Relaxed structures from a DFT study of the fcc Cu(001) / 3.5 O atoms per nm² / fcc Cu(001) junction

They can include metastable forms and reference structures, such as a clean host or a free molecule. Learned potentials proposed many of the starting structures, and made any amorphous part.

The stack (Cu126O2), relaxed in r2SCAN under constraints:
128
Lattice="7.5851 0 0 0 7.5851 0 0 0 37" pbc="T T F"
Cu 1.264 1.264 6.5
Cu 3.793 1.264 6.5
Cu 6.321 1.264 6.5
Cu 1.264 3.793 6.5
Cu 3.793 3.793 6.5
Cu 6.321 3.793 6.5
Cu 1.264 6.321 6.5
Cu 3.793 6.321 6.5
Cu 6.321 6.321 6.5
Cu 0 0 8.288
Cu 2.528 0 8.288
Cu 5.057 0 8.288
Cu 0 2.528 8.288
Cu 2.528 2.528 8.288
Cu 5.057 2.528 8.288
Cu 0 5.057 8.288
Cu 2.528 5.057 8.288
Cu 5.057 5.057 8.288
Cu 1.264 1.264 10.076
Cu 3.793 1.264 10.076
Cu 6.321 1.264 10.076
Cu 1.264 3.793 10.076
Cu 3.793 3.793 10.076
Cu 6.321 3.793 10.076
Cu 1.264 6.321 10.076
Cu 3.793 6.321 10.076
Cu 6.321 6.321 10.076
Cu 0 0 11.867
Cu 5.057 0.001 11.87
Cu -0.001 2.528 11.87
Cu 2.526 2.525 11.866
Cu 5.056 2.529 11.871
Cu 0.001 5.057 11.87
Cu 2.529 5.057 11.871
Cu 5.059 5.06 11.866
Cu 2.528 7.584 11.87
Cu 1.259 1.259 13.664
Cu 3.781 1.255 13.663
Cu 6.325 1.259 13.663
Cu 1.255 3.781 13.663
Cu 3.793 3.793 13.65
Cu 6.331 3.804 13.663
Cu 1.26 6.326 13.663
Cu 3.804 6.331 13.663
Cu 6.326 6.326 13.664
Cu 5.05 2.536 15.358
Cu 2.536 5.05 15.358
Cu 5.061 0.004 15.483
Cu 2.498 2.497 15.469
Cu 7.582 2.522 15.483
Cu 0.004 5.062 15.483
Cu 5.088 5.089 15.469
Cu 2.522 7.582 15.484
Cu 7.584 7.584 15.459
Cu 6.471 1.116 17.381
Cu 3.631 1.175 17.385
Cu 1.255 1.25 17.385
O 5.1 2.487 17.397
Cu 1.175 3.628 17.385
Cu 3.796 3.796 17.379
Cu 6.417 3.953 17.384
O 2.485 5.099 17.396
Cu 6.327 6.332 17.384
Cu 3.95 6.417 17.385
Cu 1.11 6.465 17.382
Cu 5.061 0.005 19.288
Cu 2.495 2.495 19.304
Cu 7.582 2.522 19.287
Cu 0.003 5.062 19.288
Cu 5.09 5.091 19.304
Cu 2.521 7.581 19.288
Cu 7.584 7.584 19.309
Cu 5.048 2.539 19.421
Cu 2.537 5.047 19.421
Cu 1.256 1.257 21.109
Cu 3.78 1.254 21.11
Cu 6.327 1.259 21.109
Cu 1.253 3.78 21.11
Cu 3.792 3.793 21.126
Cu 6.331 3.805 21.11
Cu 1.257 6.327 21.109
Cu 3.804 6.332 21.11
Cu 6.327 6.328 21.109
Cu -0.001 0 22.907
Cu 2.527 0 22.902
Cu 5.057 0 22.902
Cu -0.001 2.528 22.902
Cu 2.524 2.524 22.907
Cu 5.057 2.529 22.9
Cu 0 5.057 22.902
Cu 2.528 5.057 22.9
Cu 5.061 5.061 22.907
Cu 1.263 1.263 24.697
Cu 3.793 1.264 24.692
Cu 6.32 1.266 24.691
Cu 1.263 3.793 24.693
Cu 3.792 3.793 24.689
Cu 6.321 3.792 24.693
Cu 1.264 6.32 24.691
Cu 3.791 6.321 24.692
Cu 6.322 6.322 24.697
Cu 0 0 26.486
Cu 2.528 0 26.486
Cu 5.056 0 26.486
Cu 0 2.529 26.486
Cu 2.528 2.529 26.486
Cu 5.056 2.529 26.486
Cu 0 5.057 26.486
Cu 2.528 5.057 26.486
Cu 5.056 5.057 26.486
Cu 1.264 1.264 28.274
Cu 3.792 1.264 28.274
Cu 6.321 1.264 28.274
Cu 1.264 3.793 28.274
Cu 3.792 3.793 28.274
Cu 6.321 3.793 28.274
Cu 1.264 6.321 28.274
Cu 3.792 6.321 28.274
Cu 6.321 6.321 28.274
Cu 0 0 30.061
Cu 2.528 0 30.061
Cu 5.056 0 30.061
Cu 0 2.529 30.061
Cu 2.528 2.529 30.061
Cu 5.056 2.529 30.061
Cu 0 5.057 30.061
Cu 2.528 5.057 30.061
Cu 5.056 5.057 30.061

The stack (Cu126O2), relaxed in r2SCAN under constraints:
128
Lattice="7.5851 0 0 0 7.5851 0 0 0 37" pbc="T T F"
Cu 1.264 1.264 6.5
Cu 3.793 1.264 6.5
Cu 6.321 1.264 6.5
Cu 1.264 3.793 6.5
Cu 3.793 3.793 6.5
Cu 6.321 3.793 6.5
Cu 1.264 6.321 6.5
Cu 3.793 6.321 6.5
Cu 6.321 6.321 6.5
Cu 0 0 8.288
Cu 2.528 0 8.288
Cu 5.057 0 8.288
Cu 0 2.528 8.288
Cu 2.528 2.528 8.288
Cu 5.057 2.528 8.288
Cu 0 5.057 8.288
Cu 2.528 5.057 8.288
Cu 5.057 5.057 8.288
Cu 1.264 1.264 10.076
Cu 3.793 1.264 10.076
Cu 6.321 1.264 10.076
Cu 1.264 3.793 10.076
Cu 3.793 3.793 10.076
Cu 6.321 3.793 10.076
Cu 1.264 6.321 10.076
Cu 3.793 6.321 10.076
Cu 6.321 6.321 10.076
Cu 0 0 11.872
Cu 0 2.529 11.872
Cu 2.516 2.541 11.864
Cu 5.069 2.541 11.864
Cu 0 5.057 11.868
Cu 2.528 5.057 11.873
Cu 5.057 5.057 11.873
Cu 2.516 7.573 11.864
Cu 5.069 7.573 11.864
Cu 3.793 1.264 13.525
Cu 1.247 1.264 13.678
Cu 6.338 1.264 13.678
Cu 1.252 3.805 13.667
Cu 3.792 3.809 13.678
Cu 6.333 3.805 13.667
Cu 1.252 6.309 13.667
Cu 3.792 6.304 13.678
Cu 6.333 6.309 13.667
O 3.792 1.264 15.516
Cu 0 2.534 15.515
Cu 2.397 2.658 15.524
Cu 5.187 2.658 15.523
Cu 0 5.057 15.519
Cu 2.524 5.057 15.515
Cu 5.06 5.057 15.515
Cu 2.397 7.455 15.523
Cu 5.187 7.456 15.523
Cu 0 7.58 15.515
Cu 1.216 1.265 17.376
Cu 3.792 1.265 17.379
Cu 6.368 1.265 17.376
Cu 1.239 3.818 17.375
Cu 3.792 3.841 17.376
Cu 6.345 3.818 17.375
Cu 1.239 6.296 17.375
Cu 3.792 6.274 17.375
Cu 6.345 6.296 17.375
O 3.792 1.265 19.241
Cu -0.001 2.533 19.236
Cu 2.397 2.66 19.227
Cu 5.187 2.66 19.227
Cu -0.001 5.057 19.235
Cu 2.525 5.057 19.236
Cu 5.059 5.057 19.236
Cu 2.397 7.455 19.227
Cu 5.187 7.455 19.227
Cu -0.001 7.581 19.236
Cu 1.247 1.265 21.074
Cu 6.336 1.265 21.074
Cu 1.251 3.806 21.083
Cu 3.792 3.809 21.075
Cu 6.333 3.806 21.083
Cu 1.251 6.309 21.083
Cu 3.792 6.305 21.075
Cu 6.333 6.309 21.083
Cu 3.792 1.265 21.231
Cu 7.584 0.001 22.878
Cu 2.514 2.544 22.888
Cu 5.07 2.544 22.888
Cu 7.584 2.529 22.878
Cu 2.528 5.057 22.879
Cu 5.056 5.057 22.879
Cu 7.584 5.057 22.881
Cu 2.514 7.571 22.888
Cu 5.07 7.571 22.888
Cu 1.261 1.265 24.673
Cu 3.792 1.265 24.665
Cu 6.322 1.265 24.673
Cu 1.262 3.795 24.672
Cu 3.792 3.795 24.674
Cu 6.321 3.795 24.672
Cu 1.262 6.32 24.672
Cu 3.792 6.32 24.674
Cu 6.321 6.32 24.672
Cu 2.527 0.001 26.463
Cu 5.056 0.001 26.463
Cu 7.584 0.001 26.463
Cu 2.527 2.529 26.463
Cu 5.056 2.529 26.463
Cu 7.584 2.529 26.463
Cu 2.527 5.057 26.463
Cu 5.056 5.057 26.463
Cu 7.584 5.057 26.463
Cu 1.263 1.265 28.251
Cu 3.791 1.265 28.251
Cu 6.32 1.265 28.251
Cu 1.263 3.793 28.251
Cu 3.791 3.793 28.251
Cu 6.32 3.793 28.251
Cu 1.263 6.322 28.251
Cu 3.791 6.322 28.251
Cu 6.32 6.322 28.251
Cu 2.527 0.001 30.039
Cu 5.056 0.001 30.039
Cu 7.584 0.001 30.039
Cu 2.527 2.529 30.039
Cu 5.056 2.529 30.039
Cu 7.584 2.529 30.039
Cu 2.527 5.057 30.039
Cu 5.056 5.057 30.039
Cu 7.584 5.057 30.039

The stack (Cu126O2), relaxed in r2SCAN under constraints:
128
Lattice="7.5851 0 0 0 7.5851 0 0 0 37" pbc="T T F"
Cu 1.264 1.264 6.5
Cu 3.793 1.264 6.5
Cu 6.321 1.264 6.5
Cu 1.264 3.793 6.5
Cu 3.793 3.793 6.5
Cu 6.321 3.793 6.5
Cu 1.264 6.321 6.5
Cu 3.793 6.321 6.5
Cu 6.321 6.321 6.5
Cu 0 0 8.288
Cu 2.528 0 8.288
Cu 5.057 0 8.288
Cu 0 2.528 8.288
Cu 2.528 2.528 8.288
Cu 5.057 2.528 8.288
Cu 0 5.057 8.288
Cu 2.528 5.057 8.288
Cu 5.057 5.057 8.288
Cu 1.264 1.264 10.076
Cu 3.793 1.264 10.076
Cu 6.321 1.264 10.076
Cu 1.264 3.793 10.076
Cu 3.793 3.793 10.076
Cu 6.321 3.793 10.076
Cu 1.264 6.321 10.076
Cu 3.793 6.321 10.076
Cu 6.321 6.321 10.076
Cu 2.53 0.003 11.876
Cu 5.053 0.002 11.877
Cu 7.581 0.005 11.862
Cu 2.531 2.527 11.876
Cu 5.055 2.529 11.877
Cu 7.582 2.533 11.865
Cu 2.529 5.052 11.858
Cu 5.059 5.055 11.864
Cu 7.583 5.055 11.85
Cu 1.242 1.271 13.648
Cu 1.243 6.303 13.629
Cu 3.794 6.296 13.645
Cu 6.332 6.313 13.65
Cu 3.796 1.256 13.686
Cu 6.324 1.274 13.663
Cu 1.255 3.812 13.654
Cu 3.801 3.806 13.663
Cu 6.332 3.811 13.66
Cu 2.501 2.56 15.364
Cu 5.086 2.566 15.437
Cu 2.45 7.501 15.361
Cu 5.094 7.523 15.406
Cu 7.574 0.001 15.465
Cu 7.584 2.578 15.469
Cu 0.01 5.097 15.492
Cu 2.532 5.062 15.482
Cu 5.086 5.065 15.491
Cu 3.677 1.058 16.925
Cu 6.429 1.297 17.215
Cu 1.182 1.201 17.327
Cu 3.801 6.31 17.344
Cu 1.17 3.939 17.362
Cu 6.352 3.872 17.371
Cu 3.931 3.955 17.362
Cu 6.346 6.347 17.365
Cu 1.281 6.366 17.367
O 2.579 2.582 17.523
O 4.891 1.429 18.292
Cu 0.018 0.052 19.244
Cu 2.516 0.035 19.258
Cu 0.013 2.607 19.271
Cu 0.008 5.127 19.254
Cu 2.547 5.157 19.263
Cu 5.082 5.167 19.27
Cu 5.082 7.526 19.401
Cu 2.516 2.644 19.473
Cu 5.115 2.811 19.498
Cu 1.262 1.324 21.098
Cu 6.359 1.347 21.132
Cu 1.262 3.904 21.126
Cu 1.272 6.399 21.092
Cu 3.786 6.403 21.127
Cu 6.358 6.401 21.121
Cu 3.796 1.337 21.151
Cu 3.79 3.929 21.171
Cu 6.372 3.92 21.162
Cu 0.019 0.086 22.917
Cu 2.53 0.084 22.915
Cu 5.074 0.089 22.909
Cu 0.02 2.617 22.919
Cu 2.531 2.618 22.906
Cu 5.075 2.623 22.906
Cu 0.022 5.158 22.934
Cu 2.532 5.16 22.932
Cu 5.073 5.161 22.93
Cu 1.278 1.357 24.703
Cu 3.804 1.358 24.695
Cu 6.334 1.357 24.702
Cu 1.278 3.883 24.707
Cu 3.805 3.883 24.699
Cu 6.333 3.885 24.705
Cu 1.276 6.417 24.719
Cu 3.806 6.419 24.708
Cu 6.334 6.418 24.71
Cu 0.012 0.094 26.497
Cu 2.54 0.094 26.497
Cu 5.069 0.094 26.497
Cu 0.012 2.622 26.497
Cu 2.54 2.622 26.497
Cu 5.069 2.622 26.497
Cu 0.012 5.151 26.497
Cu 2.54 5.151 26.497
Cu 5.069 5.151 26.497
Cu 1.276 1.358 28.285
Cu 3.805 1.358 28.285
Cu 6.333 1.358 28.285
Cu 1.276 3.887 28.285
Cu 3.805 3.887 28.285
Cu 6.333 3.887 28.285
Cu 1.276 6.415 28.285
Cu 3.805 6.415 28.285
Cu 6.333 6.415 28.285
Cu 0.012 0.094 30.073
Cu 2.54 0.094 30.073
Cu 5.069 0.094 30.073
Cu 0.012 2.622 30.073
Cu 2.54 2.622 30.073
Cu 5.069 2.622 30.073
Cu 0.012 5.151 30.073
Cu 2.54 5.151 30.073
Cu 5.069 5.151 30.073

The stack (Cu126O2), relaxed in r2SCAN under constraints:
128
Lattice="7.5851 0 0 0 7.5851 0 0 0 37" pbc="T T F"
Cu 1.264 1.264 6.5
Cu 3.793 1.264 6.5
Cu 6.321 1.264 6.5
Cu 1.264 3.793 6.5
Cu 3.793 3.793 6.5
Cu 6.321 3.793 6.5
Cu 1.264 6.321 6.5
Cu 3.793 6.321 6.5
Cu 6.321 6.321 6.5
Cu 0 0 8.288
Cu 2.528 0 8.288
Cu 5.057 0 8.288
Cu 0 2.528 8.288
Cu 2.528 2.528 8.288
Cu 5.057 2.528 8.288
Cu 0 5.057 8.288
Cu 2.528 5.057 8.288
Cu 5.057 5.057 8.288
Cu 1.264 1.264 10.076
Cu 3.793 1.264 10.076
Cu 6.321 1.264 10.076
Cu 1.264 3.793 10.076
Cu 3.793 3.793 10.076
Cu 6.321 3.793 10.076
Cu 1.264 6.321 10.076
Cu 3.793 6.321 10.076
Cu 6.321 6.321 10.076
Cu 0.002 0.002 11.868
Cu 2.527 0.002 11.868
Cu 5.057 0.002 11.871
Cu 0 2.529 11.869
Cu 2.528 2.529 11.869
Cu 5.057 2.53 11.864
Cu 0.002 5.056 11.868
Cu 2.527 5.056 11.868
Cu 5.057 5.058 11.871
Cu 1.264 1.266 13.665
Cu 3.784 1.275 13.66
Cu 6.33 1.275 13.66
Cu 1.264 3.788 13.665
Cu 3.784 3.787 13.66
Cu 6.33 3.787 13.66
Cu 1.264 6.319 13.659
Cu 3.777 6.324 13.658
Cu 6.337 6.324 13.658
Cu 5.057 0.03 15.369
Cu 5.057 5.049 15.364
Cu 0.03 0.005 15.468
Cu 2.499 0.005 15.468
Cu 0.016 2.528 15.475
Cu 2.512 2.528 15.475
Cu 5.057 2.537 15.473
Cu 0.03 5.047 15.468
Cu 2.499 5.047 15.469
O 5.056 0.009 17.381
Cu 1.264 1.261 17.364
Cu 3.651 1.348 17.358
Cu 6.462 1.348 17.357
Cu 3.651 3.702 17.374
Cu 6.462 3.702 17.374
Cu 1.264 3.788 17.365
O 5.056 5.041 17.368
Cu 1.264 6.317 17.365
Cu 3.532 6.318 17.366
Cu 6.581 6.318 17.364
Cu 0.03 0.002 19.264
Cu 2.497 0.002 19.264
Cu 0.016 2.521 19.258
Cu 2.511 2.521 19.258
Cu 5.056 2.512 19.264
Cu 0.03 5.045 19.265
Cu 2.497 5.045 19.265
Cu 5.056 0 19.378
Cu 5.056 5.017 19.372
Cu 1.264 1.262 21.07
Cu 3.781 1.262 21.075
Cu 6.331 1.262 21.075
Cu 1.264 3.783 21.069
Cu 3.781 3.774 21.075
Cu 6.331 3.774 21.075
Cu 1.264 6.315 21.076
Cu 3.774 6.31 21.077
Cu 6.338 6.31 21.077
Cu 0 2.521 22.867
Cu 2.527 2.521 22.867
Cu 5.056 2.519 22.869
Cu 0.002 5.048 22.867
Cu 2.525 5.048 22.867
Cu 5.056 5.046 22.86
Cu 0.002 7.579 22.867
Cu 2.525 7.579 22.867
Cu 5.056 7.577 22.86
Cu 1.264 1.259 24.657
Cu 3.792 1.256 24.654
Cu 6.32 1.256 24.654
Cu 1.264 3.785 24.657
Cu 3.792 3.787 24.654
Cu 6.32 3.787 24.654
Cu 1.264 6.315 24.659
Cu 3.793 6.314 24.65
Cu 6.32 6.314 24.651
Cu -0.001 2.523 26.447
Cu 2.528 2.523 26.447
Cu 5.056 2.523 26.447
Cu -0.001 5.051 26.447
Cu 2.528 5.051 26.447
Cu 5.056 5.051 26.447
Cu -0.001 7.58 26.447
Cu 2.528 7.58 26.447
Cu 5.056 7.58 26.447
Cu 1.264 1.259 28.235
Cu 3.792 1.259 28.235
Cu 6.32 1.259 28.235
Cu 1.264 3.787 28.235
Cu 3.792 3.787 28.235
Cu 6.32 3.787 28.235
Cu 1.264 6.316 28.235
Cu 3.792 6.316 28.235
Cu 6.32 6.316 28.235
Cu -0.001 2.523 30.023
Cu 2.528 2.523 30.023
Cu 5.056 2.523 30.023
Cu -0.001 5.051 30.023
Cu 2.528 5.051 30.023
Cu 5.056 5.051 30.023
Cu -0.001 7.58 30.023
Cu 2.528 7.58 30.023
Cu 5.056 7.58 30.023

The stack (Cu125O2), relaxed in r2SCAN under constraints:
127
Lattice="7.5851 0 0 0 7.5851 0 0 0 37" pbc="T T F"
Cu 1.264 1.264 6.5
Cu 3.793 1.264 6.5
Cu 6.321 1.264 6.5
Cu 1.264 3.793 6.5
Cu 3.793 3.793 6.5
Cu 6.321 3.793 6.5
Cu 1.264 6.321 6.5
Cu 3.793 6.321 6.5
Cu 6.321 6.321 6.5
Cu 0 0 8.288
Cu 2.528 0 8.288
Cu 5.057 0 8.288
Cu 0 2.528 8.288
Cu 2.528 2.528 8.288
Cu 5.057 2.528 8.288
Cu 0 5.057 8.288
Cu 2.528 5.057 8.288
Cu 5.057 5.057 8.288
Cu 1.264 1.264 10.076
Cu 3.793 1.264 10.076
Cu 6.321 1.264 10.076
Cu 1.264 3.793 10.076
Cu 3.793 3.793 10.076
Cu 6.321 3.793 10.076
Cu 1.264 6.321 10.076
Cu 3.793 6.321 10.076
Cu 6.321 6.321 10.076
Cu 5.058 0 11.867
Cu 2.527 2.53 11.867
Cu 5.059 2.528 11.866
Cu 7.584 2.531 11.86
Cu -0.001 5.057 11.869
Cu 2.528 5.057 11.872
Cu 5.057 5.057 11.87
Cu 2.527 7.583 11.867
Cu 7.584 7.582 11.86
Cu 1.251 1.264 13.641
Cu 3.788 1.264 13.646
Cu 6.334 1.264 13.652
Cu 1.257 3.792 13.659
Cu 3.795 3.788 13.657
Cu 6.325 3.791 13.656
Cu 1.257 6.321 13.659
Cu 3.795 6.324 13.657
Cu 6.325 6.321 13.656
Cu 2.507 0.02 15.427
Cu 5.071 0.025 15.423
Cu 2.507 2.507 15.427
Cu 5.071 2.501 15.423
Cu 2.525 5.056 15.425
Cu 5.07 5.056 15.44
Cu 7.584 0.007 15.467
Cu 0 2.521 15.468
Cu -0.001 5.056 15.466
Cu 3.821 3.712 17.117
Cu 3.82 6.398 17.117
Cu 1.265 3.735 17.235
Cu 6.306 3.768 17.236
Cu 6.305 6.343 17.235
Cu 1.263 6.378 17.231
Cu 1.247 1.264 17.3
Cu 3.759 1.263 17.276
Cu 6.285 1.263 17.298
O 1.82 5.061 18.66
Cu 7.541 0.026 19.105
Cu 2.517 2.538 19.123
Cu 4.983 2.539 19.089
Cu 7.542 2.497 19.106
Cu 3.742 5.054 19.105
Cu 7.535 5.054 19.106
Cu 2.516 7.569 19.122
Cu 4.982 7.57 19.088
O 5.666 5.049 19.557
Cu 1.215 1.26 20.91
Cu 3.742 1.261 20.934
Cu 6.254 1.26 20.912
Cu 6.236 3.73 20.978
Cu 1.195 3.767 20.973
Cu 1.194 6.338 20.972
Cu 6.234 6.375 20.975
Cu 3.68 3.709 21.093
Cu 3.68 6.397 21.093
Cu 7.5 0.001 22.742
Cu 7.501 2.519 22.743
Cu 7.501 5.053 22.746
Cu 2.429 0.022 22.786
Cu 4.994 0.015 22.784
Cu 2.429 2.498 22.786
Cu 4.994 2.504 22.784
Cu 2.432 5.053 22.77
Cu 4.975 5.053 22.786
Cu 1.166 1.26 24.557
Cu 3.712 1.26 24.563
Cu 6.248 1.26 24.568
Cu 1.175 3.788 24.557
Cu 3.706 3.785 24.556
Cu 6.243 3.789 24.554
Cu 1.175 6.317 24.557
Cu 3.706 6.319 24.556
Cu 6.243 6.316 24.554
Cu 2.444 2.524 26.348
Cu 4.972 2.524 26.348
Cu 7.501 2.524 26.348
Cu 2.444 5.052 26.348
Cu 4.972 5.052 26.348
Cu 7.501 5.052 26.348
Cu 2.444 7.58 26.348
Cu 4.972 7.58 26.348
Cu 7.501 7.58 26.348
Cu 1.18 1.259 28.136
Cu 3.708 1.259 28.136
Cu 6.237 1.259 28.136
Cu 1.18 3.788 28.136
Cu 3.708 3.788 28.136
Cu 6.237 3.788 28.136
Cu 1.18 6.316 28.136
Cu 3.708 6.316 28.136
Cu 6.237 6.316 28.136
Cu 2.444 2.524 29.924
Cu 4.972 2.524 29.924
Cu 7.501 2.524 29.924
Cu 2.444 5.052 29.924
Cu 4.972 5.052 29.924
Cu 7.501 5.052 29.924
Cu 2.444 7.58 29.924
Cu 4.972 7.58 29.924
Cu 7.501 7.58 29.924

The stack (Cu124O2), relaxed in r2SCAN under constraints:
126
Lattice="7.5851 0 0 0 7.5851 0 0 0 37" pbc="T T F"
Cu 1.264 1.264 6.5
Cu 3.793 1.264 6.5
Cu 6.321 1.264 6.5
Cu 1.264 3.793 6.5
Cu 3.793 3.793 6.5
Cu 6.321 3.793 6.5
Cu 1.264 6.321 6.5
Cu 3.793 6.321 6.5
Cu 6.321 6.321 6.5
Cu 0 0 8.288
Cu 2.528 0 8.288
Cu 5.057 0 8.288
Cu 0 2.528 8.288
Cu 2.528 2.528 8.288
Cu 5.057 2.528 8.288
Cu 0 5.057 8.288
Cu 2.528 5.057 8.288
Cu 5.057 5.057 8.288
Cu 1.264 1.264 10.076
Cu 3.793 1.264 10.076
Cu 6.321 1.264 10.076
Cu 1.264 3.793 10.076
Cu 3.793 3.793 10.076
Cu 6.321 3.793 10.076
Cu 1.264 6.321 10.076
Cu 3.793 6.321 10.076
Cu 6.321 6.321 10.076
Cu 2.53 0.001 11.865
Cu 7.584 0.002 11.869
Cu 2.529 2.528 11.871
Cu 5.056 2.527 11.866
Cu 7.584 2.528 11.87
Cu 0.001 5.055 11.872
Cu 2.529 5.058 11.871
Cu 5.055 5.058 11.869
Cu 5.058 7.584 11.87
Cu 1.262 1.266 13.659
Cu 3.796 1.261 13.653
Cu 6.319 1.265 13.664
Cu 1.267 3.79 13.657
Cu 3.791 3.795 13.659
Cu 6.315 3.789 13.655
Cu 1.268 6.327 13.655
Cu 3.792 6.322 13.663
Cu 6.324 6.318 13.654
Cu 0 -0.001 15.449
Cu 2.537 0.018 15.445
Cu 5.039 2.519 15.445
Cu 0.004 5.053 15.434
Cu 5.058 5.057 15.449
Cu 2.529 2.528 15.453
Cu 7.577 2.525 15.452
Cu 2.532 5.065 15.452
Cu 5.067 7.575 15.456
Cu 1.262 1.262 17.247
Cu 3.778 1.278 17.248
Cu 1.239 3.818 17.181
Cu 3.795 3.794 17.246
Cu 6.286 3.75 17.219
Cu 6.335 6.306 17.207
Cu 1.307 6.355 17.221
Cu 6.301 1.251 17.26
Cu 3.805 6.34 17.26
Cu 0.065 0.014 19.062
Cu 5.016 0.04 19.063
Cu 2.549 0.052 19.064
Cu 5.004 2.508 19.063
Cu 7.508 2.471 19.061
O 1.468 3.588 19.059
Cu 5.044 4.992 19.061
Cu 2.587 5.131 19.061
O 6.838 5.804 19.06
Cu 1.262 1.262 20.877
Cu 3.778 1.278 20.877
Cu 6.302 1.251 20.864
Cu 1.239 3.816 20.939
Cu 3.794 3.792 20.877
Cu 6.287 3.751 20.903
Cu 3.804 6.338 20.864
Cu 6.334 6.306 20.915
Cu 1.304 6.352 20.902
Cu 2.535 0.015 22.677
Cu 2.528 2.527 22.671
Cu 5.04 2.52 22.678
Cu 7.577 2.525 22.672
Cu 0.004 5.051 22.69
Cu 2.53 5.063 22.672
Cu 5.056 5.055 22.675
Cu 0 7.583 22.674
Cu 5.067 7.573 22.667
Cu 1.261 1.266 24.466
Cu 3.795 1.26 24.469
Cu 6.319 1.262 24.461
Cu 1.266 3.789 24.469
Cu 3.789 3.794 24.466
Cu 6.316 3.787 24.471
Cu 1.267 6.325 24.47
Cu 3.792 6.321 24.461
Cu 6.324 6.316 24.47
Cu 0 2.527 26.26
Cu 2.528 2.527 26.26
Cu 5.056 2.527 26.26
Cu 0 5.055 26.26
Cu 2.528 5.055 26.26
Cu 5.056 5.055 26.26
Cu 0 7.584 26.26
Cu 2.528 7.584 26.26
Cu 5.056 7.584 26.26
Cu 1.264 1.263 28.048
Cu 3.792 1.263 28.048
Cu 6.321 1.263 28.048
Cu 1.264 3.791 28.048
Cu 3.792 3.791 28.048
Cu 6.321 3.791 28.048
Cu 1.264 6.32 28.048
Cu 3.792 6.32 28.048
Cu 6.321 6.32 28.048
Cu 0 2.527 29.835
Cu 2.528 2.527 29.835
Cu 5.056 2.527 29.835
Cu 0 5.055 29.835
Cu 2.528 5.055 29.835
Cu 5.056 5.055 29.835
Cu 0 7.584 29.835
Cu 2.528 7.584 29.835
Cu 5.056 7.584 29.835

The stack (Cu123O2), relaxed in r2SCAN under constraints:
125
Lattice="7.5851 0 0 0 7.5851 0 0 0 37" pbc="T T F"
Cu 1.264 1.264 6.5
Cu 3.793 1.264 6.5
Cu 6.321 1.264 6.5
Cu 1.264 3.793 6.5
Cu 3.793 3.793 6.5
Cu 6.321 3.793 6.5
Cu 1.264 6.321 6.5
Cu 3.793 6.321 6.5
Cu 6.321 6.321 6.5
Cu 0 0 8.288
Cu 2.528 0 8.288
Cu 5.057 0 8.288
Cu 0 2.528 8.288
Cu 2.528 2.528 8.288
Cu 5.057 2.528 8.288
Cu 0 5.057 8.288
Cu 2.528 5.057 8.288
Cu 5.057 5.057 8.288
Cu 1.264 1.264 10.076
Cu 3.793 1.264 10.076
Cu 6.321 1.264 10.076
Cu 1.264 3.793 10.076
Cu 3.793 3.793 10.076
Cu 6.321 3.793 10.076
Cu 1.264 6.321 10.076
Cu 3.793 6.321 10.076
Cu 6.321 6.321 10.076
Cu 5.057 0.001 11.862
Cu 2.535 2.539 11.862
Cu 5.057 2.532 11.871
Cu 7.578 2.539 11.862
Cu 2.53 5.062 11.868
Cu 5.057 5.059 11.883
Cu 7.584 5.062 11.868
Cu 2.535 7.582 11.867
Cu 7.578 7.582 11.867
Cu 1.264 1.272 13.587
Cu 3.795 1.263 13.655
Cu 6.319 1.263 13.655
Cu 1.264 3.808 13.656
Cu 3.79 3.799 13.666
Cu 6.324 3.799 13.666
Cu 1.264 6.328 13.667
Cu 3.792 6.332 13.667
Cu 6.321 6.332 13.667
Cu 2.575 2.586 15.427
Cu 7.538 2.586 15.427
Cu 5.057 5.056 15.449
Cu 5.057 0.004 15.467
Cu 5.057 2.517 15.468
Cu 0.007 5.063 15.47
Cu 2.522 5.063 15.47
Cu 2.547 7.574 15.456
Cu 7.567 7.574 15.456
O 1.264 1.419 16.324
Cu 3.814 3.781 17.229
Cu 6.299 3.781 17.229
Cu 1.264 6.299 17.242
Cu 3.789 6.311 17.236
Cu 6.324 6.311 17.236
Cu 3.8 1.268 17.298
Cu 6.314 1.268 17.298
Cu 1.265 1.848 18.22
O 1.264 3.615 18.857
Cu 5.057 2.531 19.024
Cu 2.583 5.013 18.983
Cu 5.057 5.034 19.022
Cu 7.53 5.013 18.983
Cu 2.543 7.51 19.036
Cu 7.571 7.51 19.036
Cu 5.057 7.578 19.028
Cu 1.264 1.214 20.748
Cu 3.777 1.261 20.759
Cu 6.336 1.261 20.759
Cu 1.264 3.709 20.808
Cu 3.805 3.762 20.803
Cu 6.308 3.762 20.803
Cu 1.264 6.273 20.8
Cu 3.795 6.289 20.802
Cu 6.319 6.289 20.802
Cu 0.002 2.487 22.569
Cu 2.526 2.487 22.569
Cu 5.057 2.497 22.568
Cu 0.003 5.016 22.574
Cu 2.526 5.016 22.574
Cu 5.057 5.036 22.59
Cu 0.001 7.562 22.564
Cu 2.528 7.562 22.564
Cu 5.057 7.565 22.562
Cu 1.264 1.234 24.368
Cu 3.793 1.236 24.359
Cu 6.321 1.236 24.359
Cu 1.264 3.76 24.365
Cu 3.792 3.763 24.364
Cu 6.322 3.763 24.364
Cu 1.264 6.293 24.357
Cu 3.789 6.297 24.356
Cu 6.324 6.297 24.356
Cu 0 2.503 26.153
Cu 2.528 2.503 26.153
Cu 5.057 2.503 26.153
Cu 0 5.032 26.153
Cu 2.528 5.032 26.153
Cu 5.057 5.032 26.153
Cu 0 7.56 26.153
Cu 2.528 7.56 26.153
Cu 5.057 7.56 26.153
Cu 1.264 1.239 27.941
Cu 3.793 1.239 27.941
Cu 6.321 1.239 27.941
Cu 1.264 3.768 27.941
Cu 3.793 3.768 27.941
Cu 6.321 3.768 27.941
Cu 1.264 6.296 27.941
Cu 3.793 6.296 27.941
Cu 6.321 6.296 27.941
Cu 0 2.503 29.729
Cu 2.528 2.503 29.729
Cu 5.057 2.503 29.729
Cu 0 5.032 29.729
Cu 2.528 5.032 29.729
Cu 5.057 5.032 29.729
Cu 0 7.56 29.729
Cu 2.528 7.56 29.729
Cu 5.057 7.56 29.729
